Relaxed structures: Si0.8125Ge0.1875/Ge0.9375Sn0.0625 on Si0.75Ge0.25(001)

Each layer is strained to the substrate's lattice, and an alloy is one quasirandom cell.

A superlattice of the two layers (Ge55Si39Sn2), relaxed in r2SCAN:
96
Lattice="7.7584 0 0 0 7.7584 0 0 0 33.986" pbc="T T T"
Si 3.9 3.885 0.653
Si 7.738 3.896 0.678
Si 0.026 7.745 0.686
Si 3.854 7.755 0.66
Ge 1.947 3.884 2.047
Si 5.812 3.908 2.024
Ge 5.812 7.73 2.029
Si 1.948 7.755 2.051
Si 1.945 1.917 3.426
Ge 5.814 1.967 3.427
Si 1.948 5.842 3.431
Si 5.811 5.794 3.423
Si 0.025 1.94 4.789
Si 3.855 1.94 4.806
Si 3.884 5.818 4.784
Si 7.754 5.818 4.761
Si 0.004 3.887 6.122
Si 3.877 3.885 6.145
Si 3.884 7.752 6.145
Si 7.755 7.751 6.122
Si 5.829 0 7.491
Si 1.931 3.907 7.473
Si 5.829 3.879 7.49
Si 1.931 7.731 7.474
Ge 1.912 1.944 8.841
Si 5.846 1.937 8.842
Si 1.913 5.815 8.839
Si 5.844 5.822 8.84
Ge 3.906 1.941 10.244
Si 7.733 1.941 10.242
Si 0.003 5.818 10.214
Ge 3.875 5.818 10.215
Si 3.902 3.888 11.623
Si 7.734 3.888 11.579
Si 0.024 7.751 11.574
Si 3.854 7.751 11.618
Si 1.928 0 12.974
Ge 1.93 3.878 12.979
Si 5.828 3.909 12.964
Ge 5.828 7.726 12.955
Si 1.932 1.912 14.36
Ge 5.825 1.96 14.356
Si 1.931 5.845 14.355
Si 5.827 5.799 14.36
Si 0.021 1.933 15.731
Si 3.856 1.933 15.716
Si 3.879 5.823 15.688
Si 7.757 5.823 15.709
Ge 0.001 3.884 17.102
Ge 3.877 3.887 17.084
Ge 3.88 7.748 17.106
Ge 7.757 7.752 17.124
Ge 1.945 3.89 18.533
Ge 5.811 3.883 18.556
Ge 1.946 7.746 18.574
Ge 5.812 7.753 18.575
Ge 5.804 1.944 20.011
Ge 1.954 1.964 19.977
Ge 1.939 5.792 20.012
Ge 5.816 5.813 20.032
Ge 0.017 1.962 21.414
Ge 3.861 1.961 21.469
Ge 0.011 5.794 21.476
Ge 3.864 5.794 21.479
Ge 0.073 0.029 22.839
Ge 3.794 0.001 22.88
Ge 7.756 3.845 22.934
Ge 3.881 3.874 22.974
Ge 1.915 0.029 24.389
Sn 5.831 0.02 24.418
Ge 5.837 3.843 24.425
Ge 1.921 3.858 24.408
Ge 1.86 5.826 25.806
Ge 1.938 1.942 25.909
Ge 5.916 5.722 25.91
Ge 5.811 2.019 26.012
Ge 0.021 1.958 27.408
Ge 3.852 1.965 27.427
Ge 0.036 5.8 27.394
Sn 3.86 5.806 27.403
Ge 0.006 0 28.845
Ge 3.877 0.088 28.94
Ge 0.03 3.88 28.882
Ge 3.855 3.802 28.98
Ge 5.844 0.019 30.339
Ge 1.918 0.021 30.352
Ge 1.916 3.859 30.393
Ge 5.845 3.864 30.353
Ge 1.911 1.934 31.841
Ge 5.85 1.935 31.82
Ge 1.937 5.825 31.791
Ge 5.823 5.828 31.784
Ge 3.877 5.824 33.242
Ge 3.885 1.937 33.253
Ge 7.755 1.937 33.31
Ge 0.003 5.825 33.252
